Relaxed structures from a DFT study of vanadium on S's site in free-standing monolayer 2H-WS2

They can include metastable forms and reference structures, such as a clean host or a free molecule. Learned potentials proposed many of the starting structures, and made any amorphous part.

A slab (S71VW36, charge +2, net moment 3 μB), relaxed in r2SCAN+rVV10:
108
Lattice="19.0199 0 0 -9.5099 16.4717 0 0 0 19" pbc="T T F"
S -0.001 1.831 7.569
S 3.197 1.838 7.663
S 6.341 1.847 7.74
S 12.684 1.841 7.74
S 15.857 1.857 7.683
S -1.605 4.556 7.683
S 1.599 4.591 7.653
S 4.769 4.579 7.733
S 14.259 4.579 7.74
S -3.177 7.312 7.741
S -0.004 7.324 7.721
S 3.179 7.317 7.736
S -1.59 10.065 7.74
S 1.587 10.065 7.737
S 4.761 10.062 7.748
S -6.356 12.804 7.744
S -3.176 12.807 7.742
S -0.002 12.812 7.74
S 3.172 12.809 7.737
S 6.348 12.805 7.736
S 9.515 12.799 7.736
S -7.921 15.531 7.667
S 7.92 15.538 7.654
S -4.745 15.55 7.721
S -1.584 15.563 7.74
S 1.583 15.561 7.739
S 4.75 15.558 7.72
S 9.512 1.838 7.751
S 7.931 4.58 7.755
S 11.096 4.579 7.756
S 6.347 7.321 7.753
S 9.513 7.32 7.761
S 12.678 7.319 7.757
S -4.762 10.061 7.753
S 7.929 10.061 7.754
S 11.095 10.06 7.757
W -0.001 0.048 9.146
W 1.546 2.722 9.14
W 3.15 0.011 9.244
W 15.882 0.022 9.245
W -1.519 2.707 9.204
W -0.003 5.451 9.246
W 6.331 0.008 9.297
W 9.511 0.004 9.307
W 12.688 0.006 9.295
W 7.923 2.749 9.316
W 11.103 2.747 9.315
W 14.288 2.747 9.295
W 4.738 2.756 9.29
W 3.161 5.468 9.284
W 6.341 5.491 9.315
W 9.513 5.491 9.324
W 12.684 5.488 9.318
W 15.86 5.469 9.295
W -1.586 8.226 9.296
W 1.585 8.225 9.293
W 4.755 8.23 9.312
W 7.927 8.235 9.322
W 11.097 8.234 9.325
W 14.267 8.228 9.316
W -3.173 10.979 9.309
W -0.001 10.977 9.301
W 3.172 10.98 9.304
W 6.345 10.985 9.312
W 9.511 10.981 9.317
W 12.675 10.982 9.319
W -4.767 13.73 9.299
W -1.59 13.729 9.302
W 1.588 13.729 9.3
W 4.764 13.732 9.292
W 7.94 13.745 9.284
W 11.077 13.739 9.294
S 3.076 1.811 10.837
S 15.944 1.827 10.81
S -1.535 4.494 10.81
S 1.529 4.483 10.798
S 0 7.278 10.836
S -4.782 15.573 10.841
S 4.791 15.577 10.835
S 7.973 15.648 10.797
S -7.959 15.657 10.843
S 6.318 1.834 10.863
S 9.513 1.829 10.876
S 12.706 1.828 10.864
S 4.739 4.573 10.861
S 7.923 4.574 10.884
S 11.102 4.571 10.884
S 14.282 4.565 10.868
S -3.155 7.299 10.865
S 3.156 7.296 10.858
S 6.335 7.32 10.881
S 9.511 7.32 10.89
S 12.687 7.316 10.885
S -4.752 10.064 10.878
S -1.582 10.056 10.865
S 1.584 10.055 10.862
S 4.753 10.067 10.872
S 7.923 10.071 10.882
S 11.095 10.069 10.886
S -6.354 12.83 10.865
S -3.178 12.817 10.865
S 0 12.812 10.863
S 3.178 12.818 10.861
S 6.354 12.836 10.858
S 9.503 12.827 10.863
S -1.594 15.561 10.864
S 1.595 15.559 10.863
V 0.7 1.447 11.431

A slab (S71VW36, charge +2, net moment 1 μB), relaxed in r2SCAN+rVV10:
108
Lattice="19.0199 0 0 -9.5099 16.4717 0 0 0 19" pbc="T T F"
S 0.013 1.822 7.691
S 3.206 1.817 7.782
S 15.868 1.852 7.818
S -1.595 4.549 7.818
S 1.594 4.634 7.758
S -0.004 7.338 7.842
S -7.896 15.532 7.782
S -4.735 15.545 7.847
S 7.879 15.519 7.758
S 4.738 15.552 7.842
S 6.343 1.847 7.87
S 9.518 1.837 7.886
S 12.688 1.839 7.874
S 4.775 4.576 7.851
S 7.935 4.575 7.884
S 11.104 4.578 7.891
S 14.272 4.571 7.877
S -3.173 7.31 7.873
S 3.18 7.329 7.853
S 6.351 7.322 7.876
S 9.521 7.314 7.889
S 12.682 7.312 7.891
S -4.757 10.056 7.886
S -1.595 10.067 7.871
S 1.584 10.075 7.862
S 4.762 10.062 7.868
S 7.929 10.056 7.875
S 11.1 10.057 7.884
S -6.353 12.8 7.87
S -3.175 12.81 7.874
S -0.004 12.813 7.871
S 3.162 12.808 7.862
S 6.338 12.798 7.853
S 9.52 12.794 7.85
S -1.586 15.561 7.874
S 1.579 15.565 7.871
W 18.988 0.005 9.249
W 1.564 2.77 9.249
W -1.485 2.688 9.342
W 3.165 0.003 9.364
W 6.331 0.013 9.429
W 9.505 0.001 9.442
W 12.692 0.001 9.426
W 15.87 0.008 9.365
W 7.927 2.746 9.447
W 11.108 2.749 9.45
W 14.294 2.737 9.427
W 4.728 2.754 9.41
W -3.148 5.47 9.427
W 0.003 5.469 9.365
W 3.172 5.477 9.395
W 6.341 5.493 9.437
W -1.58 8.225 9.426
W 1.587 8.237 9.414
W 4.753 8.231 9.431
W 7.934 8.23 9.445
W 14.268 8.222 9.449
W -6.339 10.979 9.447
W -3.173 10.985 9.442
W -0.007 10.977 9.431
W 3.176 10.977 9.428
W 6.343 10.985 9.431
W 9.508 10.979 9.437
W -4.771 13.728 9.429
W -1.587 13.727 9.436
W 1.585 13.734 9.431
W 4.754 13.724 9.414
W 7.938 13.731 9.395
W 11.074 13.745 9.41
W 9.513 5.486 9.455
W 12.697 5.481 9.453
W 11.1 8.236 9.455
S 15.962 1.812 10.939
S -1.513 4.487 10.939
S 1.544 4.513 10.914
S 7.958 15.623 10.914
S 3.056 1.817 10.957
S 6.309 1.841 10.99
S 9.515 1.828 11.009
S 12.712 1.823 10.997
S 4.737 4.573 10.98
S 7.919 4.574 11.011
S 11.106 4.572 11.017
S 14.299 4.556 11
S -3.147 7.297 10.997
S 0.009 7.287 10.961
S 3.158 7.299 10.976
S 6.335 7.321 11.002
S 9.514 7.319 11.017
S 12.689 7.313 11.017
S -4.751 10.063 11.008
S -1.584 10.056 10.996
S 1.586 10.059 10.987
S 4.757 10.065 10.994
S 7.922 10.07 11.002
S 11.093 10.072 11.011
S -6.365 12.833 10.99
S -3.181 12.821 10.998
S 0.002 12.81 10.995
S 3.176 12.814 10.987
S 6.353 12.832 10.976
S 9.503 12.828 10.98
S -4.781 15.572 10.97
S -1.598 15.561 10.998
S 1.594 15.56 10.996
S 4.788 15.566 10.961
S -7.97 15.663 10.956
V 0.595 1.486 11.309

A slab (S71VW36, charge +2, net moment 3 μB), relaxed in r2SCAN+rVV10:
108
Lattice="19.0199 0 0 -9.5099 16.4717 0 0 0 19" pbc="T T F"
S 0 1.839 7.553
S -7.891 15.519 7.621
S 7.893 15.521 7.623
S 12.681 1.844 7.749
S 3.174 1.859 7.682
S 15.847 1.859 7.68
S -1.601 4.562 7.69
S 1.601 4.564 7.69
S 14.257 4.579 7.748
S -3.175 7.313 7.746
S 0.001 7.322 7.729
S 3.177 7.314 7.748
S -1.587 10.064 7.745
S 1.589 10.064 7.746
S -6.347 12.798 7.736
S -3.171 12.808 7.743
S 0.001 12.812 7.747
S 3.173 12.808 7.744
S 6.349 12.8 7.74
S 9.509 12.791 7.723
S -4.738 15.557 7.72
S -1.581 15.563 7.746
S 1.582 15.562 7.746
S 4.741 15.557 7.722
S 6.336 1.845 7.751
S 9.509 1.84 7.762
S 4.763 4.578 7.751
S 7.926 4.578 7.767
S 11.092 4.578 7.765
S 6.343 7.317 7.764
S 9.509 7.316 7.768
S 12.677 7.317 7.762
S -4.759 10.058 7.754
S 4.76 10.059 7.757
S 7.925 10.055 7.759
S 11.094 10.055 7.757
W 0.003 0.022 9.062
W 3.145 0.024 9.235
W 15.878 0.026 9.236
W -1.518 2.7 9.197
W 1.516 2.7 9.195
W 6.335 0.007 9.303
W 9.51 0.004 9.316
W 12.685 0.008 9.302
W 4.73 2.748 9.306
W 7.918 2.747 9.327
W 11.101 2.747 9.325
W 14.288 2.749 9.302
W -3.16 5.471 9.299
W 0 5.455 9.257
W 3.16 5.471 9.301
W 6.338 5.488 9.328
W 9.51 5.489 9.334
W 12.682 5.488 9.325
W -4.752 8.228 9.32
W -1.585 8.225 9.302
W 1.585 8.225 9.303
W 4.753 8.229 9.323
W 7.925 8.233 9.331
W 11.095 8.232 9.329
W -3.172 10.979 9.311
W 0 10.978 9.308
W 3.173 10.98 9.313
W 6.346 10.982 9.319
W 9.51 10.981 9.315
W 12.675 10.981 9.316
W -4.766 13.732 9.294
W -1.589 13.729 9.307
W 1.59 13.73 9.308
W 4.767 13.733 9.297
W 7.949 13.744 9.277
W 11.073 13.74 9.274
S 3.057 1.819 10.823
S 15.955 1.825 10.819
S -1.535 4.493 10.812
S 1.534 4.493 10.812
S 0 7.281 10.847
S -4.791 15.578 10.835
S 4.792 15.58 10.836
S -7.968 15.666 10.797
S 7.979 15.679 10.799
S 6.313 1.828 10.874
S 9.51 1.829 10.886
S 12.706 1.829 10.872
S 4.735 4.567 10.877
S 7.92 4.572 10.896
S 11.101 4.572 10.894
S 14.284 4.567 10.874
S -3.155 7.299 10.87
S 3.155 7.3 10.872
S 6.333 7.319 10.892
S 9.51 7.321 10.897
S 12.687 7.318 10.89
S -4.754 10.067 10.878
S -1.583 10.057 10.869
S 1.583 10.057 10.87
S 4.754 10.068 10.881
S 7.926 10.072 10.886
S 11.095 10.071 10.885
S -6.36 12.836 10.855
S -3.182 12.819 10.866
S 0 12.812 10.869
S 3.182 12.82 10.868
S 6.362 12.839 10.857
S 9.511 12.831 10.855
S -1.594 15.559 10.872
S 1.595 15.559 10.872
V 0.036 1.073 11.447

A slab (S71VW36, net moment 1 μB), relaxed in r2SCAN+rVV10:
108
Lattice="19.0199 0 0 -9.5099 16.4717 0 0 0 19" pbc="T T F"
S -0.001 1.83 7.739
S 15.794 1.81 7.825
S -1.58 4.641 7.831
S -7.866 15.527 7.831
S 7.881 15.517 7.825
S 3.173 1.837 7.893
S 12.671 1.84 7.946
S 1.593 4.575 7.893
S 14.253 4.577 7.927
S -3.177 7.333 7.933
S 0.01 7.349 7.921
S -1.582 10.075 7.948
S -6.333 12.799 7.932
S -3.161 12.808 7.948
S 6.344 12.797 7.946
S 9.506 12.799 7.927
S 4.721 15.536 7.911
S -4.726 15.55 7.921
S 6.338 1.839 7.957
S 9.506 1.836 7.97
S 4.757 4.576 7.956
S 7.922 4.576 7.976
S 11.087 4.576 7.968
S 3.177 7.314 7.957
S 6.34 7.317 7.976
S 9.505 7.317 7.975
S 12.674 7.32 7.96
S -4.756 10.065 7.954
S 1.593 10.071 7.956
S 4.758 10.059 7.97
S 7.922 10.058 7.967
S 11.092 10.06 7.96
S 0.004 12.813 7.957
S 3.167 12.802 7.955
S -1.577 15.56 7.956
S 1.577 15.558 7.955
W -0.012 0.017 9.295
W -1.575 2.727 9.296
W 3.167 0.009 9.439
W 15.855 0.001 9.412
W 1.503 2.698 9.412
W 0.007 5.484 9.439
W 6.337 0.002 9.509
W 9.511 0.002 9.525
W 12.685 0.004 9.501
W 4.726 2.742 9.502
W 7.916 2.744 9.533
W 11.1 2.745 9.527
W 14.295 2.743 9.476
W -3.158 5.477 9.464
W 3.153 5.467 9.502
W 6.331 5.485 9.535
W 9.509 5.489 9.538
W 12.686 5.486 9.517
W -4.751 8.233 9.514
W -1.583 8.234 9.496
W 1.586 8.232 9.509
W 4.75 8.228 9.533
W 7.923 8.235 9.538
W 11.095 8.235 9.529
W -6.34 10.985 9.514
W -3.169 10.981 9.514
W 0.002 10.981 9.517
W 3.173 10.98 9.525
W 6.343 10.984 9.527
W 9.51 10.988 9.516
W -7.93 13.742 9.464
W -4.756 13.729 9.496
W -1.584 13.728 9.517
W 1.589 13.728 9.519
W 4.761 13.728 9.501
W 7.938 13.752 9.476
S 3.063 1.813 11.019
S 15.987 1.808 10.996
S -1.532 4.486 10.965
S 1.518 4.491 11.019
S 14.3 4.562 11.049
S -0.004 7.29 11.042
S 9.517 12.847 11.049
S -7.977 15.646 10.964
S -4.784 15.568 11.042
S 4.79 15.576 11.032
S 7.976 15.685 10.996
S 6.306 1.826 11.077
S 9.512 1.829 11.091
S 12.721 1.833 11.063
S 4.725 4.557 11.078
S 7.917 4.57 11.099
S 11.108 4.573 11.091
S -3.154 7.292 11.054
S 3.15 7.293 11.078
S 6.332 7.316 11.099
S 9.513 7.322 11.099
S 12.691 7.316 11.083
S -4.753 10.067 11.076
S -1.585 10.056 11.072
S 1.583 10.058 11.081
S 4.756 10.067 11.091
S 7.93 10.078 11.091
S 11.097 10.077 11.082
S -6.357 12.839 11.053
S -3.178 12.816 11.072
S 0.002 12.812 11.08
S 3.182 12.82 11.078
S 6.363 12.844 11.063
S -1.592 15.558 11.081
S 1.599 15.562 11.078
V -0.349 1.629 11.261

A slab (S71VW36, net moment 3 μB), relaxed in r2SCAN+rVV10:
108
Lattice="19.0199 0 0 -9.5099 16.4717 0 0 0 19" pbc="T T F"
S 0.002 1.823 7.676
S 3.224 1.801 7.73
S 1.59 4.659 7.718
S 6.347 1.838 7.845
S 15.849 1.836 7.793
S -1.595 4.566 7.789
S 4.77 4.58 7.821
S 3.182 7.342 7.826
S -0.01 7.352 7.814
S 1.583 10.08 7.842
S 4.758 10.071 7.849
S -6.344 12.802 7.845
S 3.163 12.813 7.846
S 6.337 12.804 7.837
S 9.51 12.799 7.835
S -7.927 15.536 7.769
S -4.741 15.541 7.822
S 7.903 15.533 7.764
S 4.737 15.552 7.826
S 9.514 1.835 7.866
S 12.684 1.838 7.856
S 7.934 4.576 7.862
S 11.1 4.575 7.872
S 14.265 4.574 7.855
S -3.177 7.314 7.85
S 6.348 7.324 7.854
S 9.516 7.318 7.87
S 12.682 7.316 7.871
S -4.759 10.06 7.865
S -1.593 10.074 7.851
S 7.928 10.062 7.857
S 11.097 10.059 7.864
S -3.171 12.808 7.854
S -0.005 12.817 7.853
S -1.584 15.56 7.854
S 1.578 15.562 7.855
W 1.589 2.771 9.183
W 3.146 0.003 9.332
W 18.989 0.036 9.275
W -1.516 2.685 9.312
W 0.002 5.485 9.33
W 6.328 0.005 9.403
W 9.507 0.002 9.422
W 12.684 0.002 9.409
W 15.864 0.002 9.354
W 4.727 2.748 9.375
W 7.919 2.746 9.423
W 11.103 2.744 9.43
W 14.294 2.74 9.405
W -3.152 5.47 9.398
W 3.166 5.49 9.36
W 6.337 5.489 9.411
W 9.513 5.489 9.433
W 12.689 5.484 9.431
W -4.749 8.228 9.427
W -1.586 8.234 9.402
W 1.584 8.238 9.389
W 4.754 8.238 9.408
W 7.926 8.236 9.425
W 11.098 8.234 9.433
W -6.343 10.985 9.423
W -3.173 10.982 9.421
W -0.003 10.983 9.412
W 3.169 10.984 9.409
W 6.341 10.986 9.413
W 9.509 10.984 9.417
W -4.764 13.729 9.404
W -1.591 13.73 9.417
W 1.583 13.73 9.414
W 4.757 13.729 9.399
W 7.929 13.739 9.381
W 11.083 13.74 9.385
S 3.034 1.824 10.89
S 15.953 1.808 10.926
S -1.514 4.489 10.909
S 1.54 4.504 10.865
S 4.726 4.57 10.945
S 0.005 7.291 10.933
S 3.157 7.301 10.948
S -7.99 15.649 10.901
S -4.796 15.577 10.939
S 4.782 15.567 10.948
S 7.958 15.625 10.908
S 6.299 1.836 10.962
S 9.507 1.83 10.988
S 12.711 1.826 10.977
S 7.913 4.574 10.986
S 11.103 4.571 10.995
S 14.296 4.56 10.976
S -3.149 7.296 10.973
S 6.33 7.318 10.977
S 9.509 7.321 10.994
S 12.689 7.316 10.994
S -4.755 10.066 10.986
S -1.583 10.059 10.975
S 1.584 10.058 10.966
S 4.753 10.068 10.973
S 7.923 10.074 10.982
S 11.092 10.074 10.988
S -6.359 12.837 10.968
S -3.181 12.819 10.977
S -0.002 12.813 10.977
S 3.176 12.816 10.97
S 6.351 12.832 10.96
S 9.506 12.835 10.958
S -1.601 15.563 10.977
S 1.591 15.559 10.978
V 0.41 1.924 11.324

A slab (S71VW36, net moment 3 μB), relaxed in r2SCAN+rVV10:
108
Lattice="19.0199 0 0 -9.5099 16.4717 0 0 0 19" pbc="T T F"
S -0.007 1.828 7.672
S 15.816 1.83 7.748
S -1.593 4.63 7.735
S -7.865 15.514 7.725
S 7.894 15.532 7.743
S 3.161 1.843 7.789
S 6.334 1.838 7.847
S 12.671 1.839 7.838
S 1.591 4.559 7.792
S 14.249 4.582 7.822
S -3.177 7.333 7.824
S 0.008 7.341 7.817
S 12.672 7.322 7.848
S -4.753 10.063 7.84
S -1.578 10.073 7.837
S 1.596 10.069 7.849
S 11.091 10.058 7.848
S -6.327 12.792 7.82
S -3.156 12.807 7.834
S 0.01 12.814 7.847
S 6.35 12.805 7.845
S 9.505 12.797 7.821
S -4.725 15.549 7.81
S -1.574 15.56 7.845
S 1.584 15.56 7.848
S 4.74 15.55 7.818
S 9.504 1.836 7.859
S 4.75 4.573 7.852
S 7.916 4.575 7.866
S 11.083 4.577 7.857
S 3.174 7.31 7.852
S 6.335 7.315 7.868
S 9.501 7.317 7.864
S 4.759 10.06 7.863
S 7.92 10.058 7.859
S 3.176 12.809 7.851
W 0.037 0.002 9.209
W -1.563 2.771 9.232
W 15.867 0.02 9.327
W 1.497 2.694 9.316
W -0.009 5.477 9.34
W -6.347 16.468 9.332
W 6.339 0 9.398
W 9.513 0.002 9.415
W 12.689 0.008 9.398
W 4.724 2.737 9.397
W 7.914 2.743 9.423
W 11.098 2.746 9.417
W 14.281 2.751 9.374
W -3.164 5.485 9.364
W 3.148 5.464 9.401
W 6.327 5.483 9.428
W 9.504 5.488 9.427
W 12.68 5.491 9.406
W -4.753 8.234 9.402
W -1.584 8.234 9.388
W 1.585 8.23 9.403
W 4.748 8.227 9.426
W 7.92 8.234 9.429
W 11.093 8.235 9.417
W -6.338 10.98 9.401
W -3.166 10.98 9.401
W 0.005 10.981 9.407
W 3.175 10.982 9.419
W 6.344 10.986 9.421
W 9.511 10.984 9.408
W -7.921 13.729 9.358
W -4.751 13.725 9.383
W -1.58 13.727 9.405
W 1.593 13.73 9.412
W 4.768 13.735 9.401
W 7.946 13.75 9.378
S 3.061 1.804 10.911
S 15.972 1.846 10.891
S -1.547 4.511 10.888
S 1.509 4.489 10.916
S 14.287 4.57 10.945
S -3.158 7.301 10.947
S -0.006 7.29 10.937
S -6.347 12.829 10.944
S 9.523 12.837 10.945
S -7.955 15.619 10.871
S -4.78 15.564 10.931
S 4.796 15.585 10.935
S 7.99 15.677 10.9
S 6.307 1.822 10.969
S 9.51 1.829 10.981
S 12.713 1.836 10.96
S 4.723 4.554 10.974
S 7.915 4.569 10.989
S 11.103 4.574 10.98
S 3.148 7.294 10.972
S 6.331 7.314 10.991
S 9.511 7.321 10.988
S 12.688 7.319 10.972
S -4.751 10.066 10.964
S -1.583 10.057 10.961
S 1.584 10.059 10.972
S 4.756 10.067 10.984
S 7.93 10.075 10.983
S 11.099 10.074 10.971
S -3.174 12.814 10.959
S 0.004 12.812 10.971
S 3.185 12.822 10.973
S 6.367 12.843 10.961
S -1.59 15.557 10.969
S 1.599 15.563 10.971
V -0.335 1.513 11.327

A slab (S71VW36, net moment 5 μB), relaxed in r2SCAN+rVV10:
108
Lattice="19.0199 0 0 -9.5099 16.4717 0 0 0 19" pbc="T T F"
S 0 1.83 7.605
S 3.192 1.83 7.674
S 15.83 1.831 7.676
S -1.596 4.593 7.676
S 1.595 4.595 7.675
S 4.763 4.58 7.746
S 14.258 4.58 7.746
S 0 7.336 7.732
S 9.51 12.802 7.746
S -7.914 15.537 7.675
S -4.741 15.548 7.732
S 4.742 15.549 7.732
S 7.915 15.538 7.675
S 6.345 1.835 7.751
S 9.51 1.834 7.767
S 12.675 1.835 7.751
S 7.928 4.577 7.77
S 11.092 4.577 7.77
S -3.177 7.322 7.751
S 3.177 7.322 7.751
S 6.343 7.322 7.77
S 9.51 7.32 7.777
S 12.677 7.322 7.77
S -4.758 10.064 7.767
S -1.587 10.069 7.757
S 1.588 10.069 7.757
S 4.758 10.064 7.767
S 7.926 10.062 7.77
S 11.095 10.062 7.77
S -6.342 12.804 7.751
S -3.168 12.807 7.757
S 0 12.811 7.76
S 3.169 12.807 7.757
S 6.342 12.804 7.751
S -1.581 15.557 7.757
S 1.581 15.557 7.757
W 0 0.035 9.18
W -1.553 2.727 9.184
W 1.555 2.728 9.179
W 3.152 0.01 9.254
W 6.335 0.002 9.309
W 9.51 0 9.324
W 12.685 0.002 9.309
W 15.868 0.01 9.255
W 4.737 2.743 9.294
W 7.92 2.744 9.328
W 11.1 2.744 9.328
W 14.283 2.743 9.294
W -3.159 5.476 9.294
W -0.001 5.469 9.255
W 3.159 5.476 9.294
W 6.336 5.488 9.326
W 9.51 5.489 9.337
W 12.684 5.488 9.326
W -4.752 8.231 9.328
W -1.585 8.23 9.309
W 1.585 8.23 9.309
W 4.752 8.232 9.328
W 7.924 8.236 9.337
W 11.096 8.236 9.337
W -6.342 10.986 9.328
W -3.17 10.98 9.324
W 0 10.979 9.321
W 3.171 10.981 9.324
W 6.342 10.986 9.328
W 9.51 10.986 9.327
W -7.932 13.742 9.294
W -4.76 13.729 9.309
W -1.586 13.727 9.321
W 1.587 13.727 9.321
W 4.76 13.73 9.309
W 7.932 13.743 9.294
S 3.07 1.826 10.812
S 15.949 1.826 10.813
S -1.532 4.492 10.813
S 1.532 4.49 10.812
S 0 7.285 10.85
S -7.971 15.645 10.813
S -4.786 15.574 10.85
S 4.786 15.574 10.85
S 7.972 15.644 10.812
S 6.311 1.829 10.873
S 9.51 1.828 10.889
S 12.709 1.829 10.873
S 4.732 4.562 10.869
S 7.917 4.571 10.894
S 11.103 4.571 10.894
S 14.288 4.562 10.869
S -3.155 7.296 10.874
S 3.155 7.296 10.873
S 6.332 7.316 10.894
S 9.51 7.32 10.9
S 12.688 7.316 10.894
S -4.753 10.066 10.889
S -1.583 10.056 10.881
S 1.584 10.056 10.88
S 4.754 10.067 10.889
S 7.925 10.075 10.894
S 11.095 10.074 10.894
S -6.353 12.836 10.874
S -3.177 12.817 10.881
S 0 12.811 10.883
S 3.178 12.818 10.88
S 6.353 12.836 10.873
S 9.51 12.838 10.869
S -1.594 15.56 10.88
S 1.595 15.56 10.88
V 0.014 1.826 11.395

A slab (S71VW36, charge +1, net moment 2 μB), relaxed in r2SCAN+rVV10:
108
Lattice="19.0199 0 0 -9.5099 16.4717 0 0 0 19" pbc="T T F"
S 0.001 1.842 7.687
S 3.225 1.806 7.759
S 15.798 1.808 7.76
S -1.596 4.609 7.782
S 1.597 4.614 7.777
S 0 7.34 7.846
S -4.741 15.538 7.845
S 4.742 15.539 7.843
S -7.951 15.56 7.821
S 7.952 15.56 7.819
S 6.355 1.833 7.855
S 9.51 1.833 7.871
S 12.665 1.833 7.854
S 4.767 4.587 7.853
S 7.931 4.583 7.879
S 11.091 4.583 7.879
S 14.256 4.588 7.855
S -3.184 7.312 7.875
S 3.185 7.315 7.872
S 6.347 7.328 7.887
S 9.511 7.329 7.894
S 12.675 7.328 7.889
S -4.764 10.064 7.89
S -1.591 10.062 7.877
S 1.591 10.063 7.876
S 4.765 10.066 7.888
S 7.93 10.071 7.894
S 11.092 10.071 7.895
S -6.353 12.813 7.878
S -3.172 12.801 7.875
S 0 12.803 7.874
S 3.172 12.801 7.873
S 6.354 12.813 7.876
S 9.511 12.814 7.88
S -1.58 15.55 7.864
S 1.58 15.55 7.864
W 1.59 2.719 9.244
W 17.433 2.713 9.249
W -0.002 0.114 9.34
W 3.156 0.013 9.366
W 6.338 0 9.416
W 12.682 0 9.415
W 15.863 0.013 9.365
W 4.745 2.745 9.396
W 7.924 2.746 9.434
W 11.097 2.745 9.434
W 14.275 2.745 9.396
W 0 5.475 9.359
W 3.166 5.463 9.41
W 6.34 5.49 9.44
W 9.511 5.494 9.449
W 12.682 5.49 9.441
W 15.857 5.461 9.413
W -1.586 8.221 9.43
W 1.587 8.221 9.428
W 4.757 8.231 9.449
W -3.172 10.977 9.445
W 0 10.972 9.438
W 3.173 10.977 9.443
W -4.761 13.728 9.429
W -1.586 13.723 9.434
W 1.587 13.723 9.433
W 4.761 13.728 9.427
W -7.937 13.756 9.43
W 7.938 13.757 9.429
W 0 16.47 9.43
W 7.927 8.241 9.458
W 11.095 8.241 9.459
W 14.265 8.23 9.451
W -6.345 10.991 9.453
W 6.346 10.991 9.452
W 9.511 10.993 9.456
S 3.09 1.826 10.913
S 15.927 1.824 10.913
S -7.964 15.663 10.939
S 7.963 15.663 10.939
S 6.317 1.829 10.978
S 9.51 1.827 10.995
S 12.703 1.828 10.977
S -1.511 4.472 10.955
S 1.517 4.48 10.951
S 4.743 4.555 10.98
S 7.921 4.57 11.005
S 11.1 4.569 11.005
S 14.278 4.554 10.982
S -3.158 7.286 10.992
S 0.001 7.281 10.967
S 3.161 7.287 10.99
S 6.337 7.315 11.013
S 9.51 7.32 11.02
S 12.684 7.314 11.015
S -4.755 10.067 11.012
S -1.583 10.05 11
S 1.585 10.05 10.999
S 4.756 10.067 11.01
S 7.926 10.077 11.02
S 11.095 10.077 11.021
S -6.352 12.842 11
S -3.175 12.816 10.999
S 0.001 12.808 10.997
S 3.176 12.816 10.997
S 6.352 12.842 10.999
S 9.51 12.846 11.004
S -4.781 15.576 10.963
S -1.592 15.559 10.989
S 1.593 15.559 10.989
S 4.781 15.576 10.961
V 0.019 2.493 11.313

A slab (S71VW36, charge +1), relaxed in r2SCAN+rVV10:
108
Lattice="19.0199 0 0 -9.5099 16.4717 0 0 0 19" pbc="T T F"
S -0.005 1.827 7.798
S 15.79 1.802 7.897
S -1.577 4.662 7.878
S -7.846 15.52 7.878
S 7.871 15.518 7.897
S 3.151 1.849 7.977
S 6.331 1.841 8.026
S 9.503 1.837 8.036
S 12.67 1.841 8.015
S 1.592 4.549 7.977
S 4.752 4.573 8.027
S 7.916 4.575 8.041
S 11.082 4.575 8.028
S 14.248 4.577 7.984
S -3.177 7.338 7.99
S 3.176 7.307 8.026
S 6.335 7.313 8.041
S 9.5 7.315 8.034
S 12.671 7.321 8.016
S 0.015 7.351 7.985
S -4.754 10.066 8.01
S -1.578 10.078 8.009
S 1.596 10.072 8.023
S 4.758 10.056 8.036
S 7.918 10.055 8.028
S 11.091 10.058 8.016
S -6.328 12.796 7.991
S -3.156 12.811 8.009
S 0.009 12.816 8.024
S 3.173 12.806 8.027
S 6.345 12.796 8.015
S 9.503 12.795 7.984
S 4.726 15.54 7.996
S -4.721 15.554 7.986
S -1.574 15.563 8.023
S 1.582 15.561 8.027
W -1.587 2.757 9.342
W -9.501 16.463 9.342
W 3.17 0.009 9.506
W 15.855 0.003 9.501
W 1.469 2.678 9.509
W 14.293 2.752 9.542
W -3.163 5.481 9.521
W 0.008 5.485 9.505
W -7.93 13.737 9.521
W 7.945 13.746 9.542
W 6.338 0.003 9.577
W 9.512 0.005 9.594
W 12.688 0.007 9.578
W 4.721 2.742 9.577
W 7.913 2.745 9.601
W 11.097 2.748 9.594
W 3.151 5.462 9.577
W 6.329 5.484 9.603
W 9.506 5.489 9.6
W 12.682 5.489 9.575
W -4.754 8.234 9.57
W -1.582 8.235 9.556
W 1.587 8.232 9.576
W 4.749 8.225 9.6
W 7.922 8.232 9.6
W 11.092 8.234 9.586
W -6.34 10.982 9.571
W -3.168 10.982 9.573
W 0.005 10.982 9.583
W 3.176 10.98 9.594
W 6.344 10.981 9.594
W 9.51 10.984 9.575
W -4.754 13.729 9.557
W -1.581 13.729 9.583
W 1.592 13.73 9.59
W 4.766 13.729 9.578
S -1.538 4.497 11.023
S -7.969 15.637 11.023
S 3.062 1.807 11.094
S 6.306 1.826 11.148
S 12.718 1.842 11.133
S 15.969 1.816 11.091
S 1.511 4.493 11.094
S 14.295 4.574 11.111
S -3.157 7.294 11.111
S -0.006 7.293 11.107
S 3.15 7.293 11.148
S 12.689 7.318 11.14
S -4.754 10.066 11.135
S -1.586 10.057 11.134
S 1.584 10.059 11.148
S 11.098 10.074 11.14
S -6.356 12.835 11.111
S -3.178 12.815 11.134
S 0.002 12.812 11.148
S 6.37 12.838 11.133
S 9.524 12.837 11.111
S -4.781 15.565 11.107
S -1.592 15.558 11.148
S 4.786 15.574 11.115
S 7.972 15.666 11.09
V -0.586 1.491 11.202
S 9.51 1.833 11.16
S 4.724 4.557 11.152
S 7.917 4.572 11.166
S 11.106 4.578 11.154
S 6.333 7.315 11.166
S 9.513 7.322 11.16
S 4.757 10.064 11.16
S 7.933 10.074 11.154
S 3.183 12.818 11.151
S 1.598 15.564 11.151
